Relaxed structures from a DFT study of an ordered monolayer of the carboxylic acid C9H18O2 (R-COOH → RCOO* + H*, R = octyl, H* on a surface anion) on bare monoclinic ZrO2(-111)

They can include metastable forms, forms that only their symmetry keeps from distorting, and reference structures, such as a clean host or a free molecule. Many lattices were held, and may come from another functional. Learned potentials proposed many of the starting structures, and made any amorphous part.

A slab (18 C, 36 H, 28 O and 12 Zr atoms), relaxed in rev-vdW-DF2 with the first 12 atoms held:
94
Lattice="6.3199 3.705 0 -5.6504 3.705 0 0 0 42" pbc="T T F"
O -3.968 3.232 1
O 5.032 4.147 1.446
O -1.214 4.237 1.537
Zr -2.443 2.347 1.899
O 2.582 4.364 1.927
O 1.8 2.027 2.142
Zr 3.832 2.599 2.155
Zr 0.589 0.353 2.428
Zr 0.657 3.833 2.431
O 0.226 5.848 2.948
O -0.562 2.257 3.149
O -3.377 3.098 3.498
O 3.772 2.972 4.14
O 1.047 3.918 4.525
O 0.242 0.307 4.751
Zr -0.111 5.783 5.082
O -1.401 4.165 5.217
Zr -0.27 2.314 5.318
Zr -3.357 3.569 5.505
O -2.216 1.728 5.613
Zr 2.817 3.851 5.779
O 1.799 1.882 6.053
O 1.669 5.687 6.312
O 4.507 2.902 6.672
O -0.228 2.774 7.384
O -2.998 3.696 7.716
O 2.456 3.74 7.915
Zr 1.478 1.774 8.185
O 0.189 0.186 8.303
Zr 2.002 5.763 8.487
Zr 4.551 3.373 8.711
O 0.038 5.165 8.772
Zr -1.254 3.557 9.028
O -2.297 1.65 9.156
O -2.44 5.451 9.511
O 0.498 2.567 9.868
H -2.658 5.424 10.581
O 1.786 6.305 10.58
H 0.476 2.349 10.817
O 5.295 3.307 10.802
O -1.414 3.545 11.282
C 0.747 6.596 11.277
O -2.864 5.149 11.924
C -2.075 4.18 12.177
H 1.159 4.267 12.638
H 2.652 5.193 12.68
C 0.864 6.407 12.768
C 1.642 5.136 13.122
H -4.938 3.595 13.169
H -0.152 6.406 13.196
H -1.54 1.666 13.45
H -0.065 2.631 13.523
C -1.892 3.797 13.635
C -1.081 2.539 13.948
H -2.901 3.728 14.079
H -1.435 4.678 14.126
H 2.071 2.773 14.507
H 3.544 3.731 14.573
C 1.733 4.907 14.627
C 2.525 3.654 14.997
H 0.714 4.837 15.057
H 2.194 5.79 15.11
H 5.659 3.874 15.429
H 0.822 1.127 15.469
C -0.993 2.31 15.462
C -0.203 1.068 15.882
H -2.016 2.243 15.88
H -0.54 3.202 15.937
H -2.724 4.999 16.44
C 2.611 3.434 16.506
H -1.235 5.945 16.479
C 3.394 2.184 16.903
H 1.587 3.371 16.924
H 3.07 4.321 16.981
C -0.13 0.886 17.402
H -3.98 3.386 17.426
H 0.848 6.152 17.394
H -1.157 0.839 17.812
C -5.006 3.346 17.841
H 0.331 1.783 17.858
H -1.861 3.524 18.369
H -0.358 4.464 18.408
C -2.165 5.683 18.415
H 2.465 1.931 18.836
C -1.389 4.424 18.796
H 3.957 2.865 18.875
H 1.69 4.712 19.394
H 3.198 5.65 19.417
C 1.391 6.877 19.36
H -4.458 4.067 19.805
C 2.161 5.627 19.788
H 0.366 6.839 19.773
H -1.332 4.289 19.888
H 2.202 5.535 20.885

A slab (18 C, 36 H, 28 O and 12 Zr atoms), relaxed in rev-vdW-DF2 with the first 12 atoms held:
94
Lattice="6.3199 3.705 0 -5.6504 3.705 0 0 0 42" pbc="T T F"
O -3.968 3.232 1
O 5.032 4.147 1.446
O -1.214 4.237 1.537
Zr -2.443 2.347 1.899
O 2.582 4.364 1.927
O 1.8 2.027 2.142
Zr 3.832 2.599 2.155
Zr 0.589 0.353 2.428
Zr 0.657 3.833 2.431
O 0.226 5.848 2.948
O -0.562 2.257 3.149
O -3.377 3.098 3.498
O 3.772 2.989 4.141
O 1.051 3.916 4.522
O 0.248 0.315 4.754
Zr -0.112 5.775 5.073
O -1.415 4.167 5.191
Zr -0.27 2.317 5.302
Zr -3.374 3.562 5.521
O -2.208 1.724 5.629
Zr 2.799 3.875 5.788
O 1.811 1.883 6.101
O 1.632 5.693 6.337
O 4.504 2.872 6.669
O -0.173 2.911 7.323
O -3.01 3.583 7.687
O 2.532 3.881 7.919
Zr 1.469 1.785 8.223
O 0.186 0.214 8.357
Zr 2.054 5.814 8.646
Zr 4.537 3.312 8.665
Zr -1.213 3.74 8.894
O 0.119 5.303 8.991
O -2.059 1.725 9.189
O -2.381 5.478 9.21
O 0.425 2.649 9.866
H -1.819 1.625 10.141
H 0.966 3.301 10.381
O -3.985 3.411 10.49
O 2.196 4.459 10.603
O 4.242 3.607 11.023
O -1.819 3.594 11.063
C -3.065 3.642 11.346
C 3.087 3.999 11.401
H 0.608 1.651 12.429
H 1.099 5.347 12.607
H -5.573 3.726 12.791
C -3.414 3.968 12.777
H 0.595 3.704 12.936
C 2.751 3.986 12.878
C 0.83 0.778 13.069
H -2.645 4.677 13.129
C 1.341 4.465 13.224
H 2.965 2.981 13.279
H -3.225 3.044 13.356
H 3.508 4.639 13.353
H -0.975 2.475 14.349
H -0.47 6.163 14.411
C 0.72 1.148 14.551
C 1.191 4.817 14.704
H 1.471 1.926 14.785
H 4.925 4.531 14.826
H -0.948 4.525 14.855
C -0.658 1.632 14.992
H 1.934 5.594 14.968
C -0.206 5.316 15.071
H -4.644 3.979 15.167
H 1.448 3.944 15.334
H -2.411 3.373 16.28
H 3.64 3.371 16.273
C -0.709 2.052 16.463
C -0.329 5.742 16.535
H 0.034 2.851 16.641
H -2.466 5.434 16.714
H 3.49 5.432 16.744
H 0.409 6.539 16.744
C -2.088 2.527 16.917
C 3.925 2.523 16.923
H -0.389 1.203 17.095
H -0.042 4.897 17.188
H -3.857 4.276 18.15
H 2.118 4.288 18.102
C -2.139 2.956 18.385
C 3.815 2.951 18.388
H -1.381 3.74 18.557
H 4.569 3.734 18.589
H 1.667 2.67 18.668
C -3.517 3.464 18.812
C 2.424 3.463 18.763
H 2.048 6.37 18.763
H -1.84 2.109 19.028
H -1.563 5.808 19.041
H 2.391 3.834 19.8
H -3.508 3.853 19.842

A slab (18 C, 36 H, 28 O and 12 Zr atoms), relaxed in rev-vdW-DF2 with the first 12 atoms held:
94
Lattice="6.3199 3.705 0 -5.6504 3.705 0 0 0 42" pbc="T T F"
O -3.968 3.232 1
O 5.032 4.147 1.446
O -1.214 4.237 1.537
Zr -2.443 2.347 1.899
O 2.582 4.364 1.927
O 1.8 2.027 2.142
Zr 3.832 2.599 2.155
Zr 0.589 0.353 2.428
Zr 0.657 3.833 2.431
O 0.226 5.848 2.948
O -0.562 2.257 3.149
O -3.377 3.098 3.498
O 3.769 2.963 4.146
O 1.053 3.915 4.531
O 0.245 0.321 4.754
Zr -0.102 5.785 5.077
O -1.402 4.172 5.202
Zr -0.28 2.329 5.346
Zr -3.365 3.584 5.494
O -2.224 1.726 5.608
Zr 2.819 3.843 5.784
O 1.777 1.888 6.11
O 1.658 5.688 6.321
O 4.554 2.909 6.681
O -0.252 2.835 7.419
O -2.999 3.623 7.625
O 2.472 3.793 7.909
Zr 1.459 1.769 8.25
O 0.226 0.137 8.476
Zr 2.171 5.792 8.456
Zr 4.523 3.342 8.714
O 0.157 5.147 8.907
O -2.164 1.619 9.11
Zr -1.36 3.551 9.067
O -2.354 5.452 9.161
O 0.422 2.58 9.945
H 0.32 5.112 9.885
O -3.466 3.43 10.317
H 0.853 3.02 10.702
O 1.944 5.18 10.777
O 4.791 3.001 10.979
C -3.89 2.581 11.184
O -1.011 4.452 11.241
C -1.027 5.651 11.687
H 0.15 0.631 12.366
H 1.735 1.403 12.372
C -3.843 2.96 12.629
H -2.778 3.007 12.925
C -4.515 4.323 12.865
H 2.773 3.459 13.195
H 4.334 4.269 13.229
C -1.185 5.819 13.191
H 1.994 5.872 13.218
C 3.784 3.407 13.642
H -1.708 4.931 13.581
H -0.162 5.769 13.617
H -0.74 2.211 14.166
H 0.799 3.067 14.207
C 0.978 0.909 14.354
C 0.251 2.218 14.658
H -5.223 3.78 14.831
H -3.678 4.624 14.841
C 3.687 3.514 15.168
H 1.96 4.812 15.218
H -2.818 1.963 15.25
H 3.162 2.627 15.568
H 4.706 3.476 15.602
C 2.979 4.781 15.651
H -1.655 3.732 16.052
H -0.121 4.6 16.096
C 0.081 2.444 16.16
C -0.654 3.73 16.526
H -0.455 1.58 16.597
H 1.078 2.445 16.641
H -3.651 3.363 17.184
C 2.869 4.913 17.172
H 1.133 6.205 17.152
H 2.343 4.032 17.586
H 3.881 4.895 17.62
C 2.144 6.19 17.605
C -0.806 3.921 18.035
H -2.553 5.223 17.968
H -1.01 6.092 18.024
C -1.542 5.207 18.406
H -1.338 3.05 18.458
H 0.195 3.915 18.504
H 5.921 3.963 19.107
C 2.018 6.356 19.12
H 1.152 1.123 19.156
C -5.029 3.935 19.525
H -1.646 5.321 19.497
H 1.487 5.482 19.541
H -3.294 2.638 19.575
H 0.536 0.32 20.619

A slab (9 C, 18 H, 26 O and 12 Zr atoms), relaxed in rev-vdW-DF2 with the first 12 atoms held:
65
Lattice="6.3199 3.705 0 -5.6504 3.705 0 0 0 42" pbc="T T F"
O -3.968 3.232 1
O 5.032 4.147 1.446
O -1.214 4.237 1.537
Zr -2.443 2.347 1.899
O 2.582 4.364 1.927
O 1.8 2.027 2.142
Zr 3.832 2.599 2.155
Zr 0.589 0.353 2.428
Zr 0.657 3.833 2.431
O 0.226 5.848 2.948
O -0.562 2.257 3.149
O -3.377 3.098 3.498
O 3.765 2.953 4.142
O 1.046 3.913 4.526
O 0.245 0.311 4.75
Zr -0.099 5.774 5.056
O -1.393 4.166 5.246
Zr -0.274 2.307 5.345
Zr -3.363 3.568 5.515
O -2.227 1.72 5.6
Zr 2.791 3.857 5.776
O 1.801 1.867 6.094
O 1.651 5.7 6.321
O 4.547 2.933 6.645
O -0.231 2.758 7.399
O -3.015 3.645 7.716
O 2.429 3.748 7.875
Zr 1.507 1.77 8.264
Zr 2.069 5.737 8.537
O 0.252 0.156 8.57
Zr 4.557 3.3 8.608
O 0.109 5.176 8.924
Zr -1.271 3.605 9.007
O -2.212 1.562 9.056
O -2.355 5.503 9.351
O 0.449 2.602 9.946
H 0.87 2.956 10.749
O 2.209 6.034 10.73
O -2.127 3.345 11.031
C -3.058 2.57 11.419
H 3.467 3.627 11.601
H 5.062 4.401 11.711
H -1.236 5.183 12.229
C 4.145 4.171 12.289
H 0.361 5.915 12.313
H -0.257 2.959 12.665
C 3.474 5.5 12.695
H 1.368 3.633 12.808
C -0.525 5.663 12.925
H 0.761 0.636 13.003
H -3.27 5.014 13.242
H 2.514 5.311 13.197
H -2.191 2.36 13.374
C 0.463 3.374 13.393
C 4.499 3.249 13.454
C 1.44 1.061 13.76
H 3.591 3.022 14.043
C -0.129 4.65 13.998
H 5.193 3.761 14.144
C 0.827 2.299 14.415
H -3.993 3.979 14.5
H -1.016 4.386 14.608
H 0.597 5.104 14.701
H -0.08 2.016 14.982
H 1.529 2.717 15.161

A slab (9 C, 18 H, 26 O and 12 Zr atoms), relaxed in rev-vdW-DF2 with the first 12 atoms held:
65
Lattice="6.3199 3.705 0 -5.6504 3.705 0 0 0 42" pbc="T T F"
O -3.968 3.232 1
O 5.032 4.147 1.446
O -1.214 4.237 1.537
Zr -2.443 2.347 1.899
O 2.582 4.364 1.927
O 1.8 2.027 2.142
Zr 3.832 2.599 2.155
Zr 0.589 0.353 2.428
Zr 0.657 3.833 2.431
O 0.226 5.848 2.948
O -0.562 2.257 3.149
O -3.377 3.098 3.498
O 3.769 2.963 4.14
O 1.048 3.917 4.525
O 0.244 0.313 4.753
Zr -0.098 5.776 5.054
O -1.397 4.167 5.222
Zr -0.273 2.314 5.346
Zr -3.361 3.574 5.514
O -2.221 1.723 5.616
Zr 2.791 3.86 5.773
O 1.8 1.874 6.09
O 1.654 5.7 6.323
O 4.531 2.911 6.641
O -0.211 2.816 7.394
O -2.995 3.648 7.708
O 2.443 3.76 7.878
Zr 1.515 1.776 8.259
O 0.234 0.175 8.474
Zr 2.075 5.763 8.532
Zr 4.551 3.303 8.601
Zr -1.253 3.624 9.013
O 0.127 5.201 8.95
O -2.216 1.555 9.111
O -2.345 5.49 9.355
O 0.479 2.632 9.917
O -4 2.772 10.605
H 0.386 2.231 10.8
O -1.887 3.296 11.159
C -2.965 2.652 11.359
H 2.401 3.783 11.357
C 2.263 4.27 12.34
H 1.249 4.709 12.314
H 1.478 1.554 12.365
C 3.304 5.377 12.509
H 4.318 4.954 12.608
H 0.298 2.571 13.233
C 1.303 2.109 13.309
H -3.193 2.243 13.439
H 3.364 2.752 13.419
C 2.357 3.211 13.438
H 0.901 6.988 13.393
H 2.256 3.693 14.43
C -5.438 3.767 14.391
H -0.16 4.875 14.398
H -0.77 0.566 14.464
C 1.321 1.114 14.471
H -3.341 4.319 14.503
H 1.23 1.665 15.426
C -0.141 5.356 15.391
H 1.959 5.898 15.412
C 0.975 6.399 15.478
H -1.128 5.819 15.551
H -0.016 4.564 16.146
H 0.952 6.886 16.47

A slab (9 C, 18 H, 26 O and 12 Zr atoms), relaxed in rev-vdW-DF2 with the first 12 atoms held:
65
Lattice="6.3199 3.705 0 -5.6504 3.705 0 0 0 42" pbc="T T F"
O -3.968 3.232 1
O 5.032 4.147 1.446
O -1.214 4.237 1.537
Zr -2.443 2.347 1.899
O 2.582 4.364 1.927
O 1.8 2.027 2.142
Zr 3.832 2.599 2.155
Zr 0.589 0.353 2.428
Zr 0.657 3.833 2.431
O 0.226 5.848 2.948
O -0.562 2.257 3.149
O -3.377 3.098 3.498
O 3.767 2.958 4.142
O 1.047 3.915 4.526
O 0.244 0.31 4.751
Zr -0.101 5.775 5.059
O -1.396 4.165 5.237
Zr -0.274 2.308 5.339
Zr -3.364 3.565 5.515
O -2.225 1.719 5.601
Zr 2.791 3.862 5.777
O 1.804 1.869 6.086
O 1.65 5.699 6.327
O 4.536 2.922 6.65
O -0.232 2.769 7.388
O -3.005 3.636 7.713
O 2.431 3.761 7.878
Zr 1.51 1.775 8.241
O 0.241 0.17 8.505
Zr 4.554 3.307 8.615
Zr 2.075 5.753 8.555
Zr -1.261 3.606 9.006
O 0.121 5.195 8.969
O -2.231 1.554 9.114
O -2.36 5.494 9.343
O 0.459 2.619 9.908
H 0.878 3.003 10.698
O 2.193 6.372 10.715
O -2.021 3.419 11.064
C -3.205 3.161 11.457
H 0.571 1.219 11.994
H 2.204 1.896 11.971
C 1.482 1.342 12.605
H 1.259 4.004 12.611
H -0.348 3.283 12.706
C -3.579 3.644 12.842
H 0.11 6.145 12.889
H -1.452 1.097 13.197
H -1.461 5.457 13.234
H -4.317 2.978 13.309
C 0.544 3.521 13.312
H -2.679 3.691 13.473
H 3.252 4.165 13.545
C -0.521 5.773 13.719
C 1.156 2.211 13.819
C 4.219 4.423 14.004
H 2.066 2.406 14.415
C 0.152 4.557 14.363
H 0.445 1.699 14.489
H -2.276 1.544 14.712
C 4.844 3.21 14.691
H 1.047 4.88 14.931
H -0.532 4.101 15.105
H 5.785 3.505 15.192
H 4.177 2.851 15.498
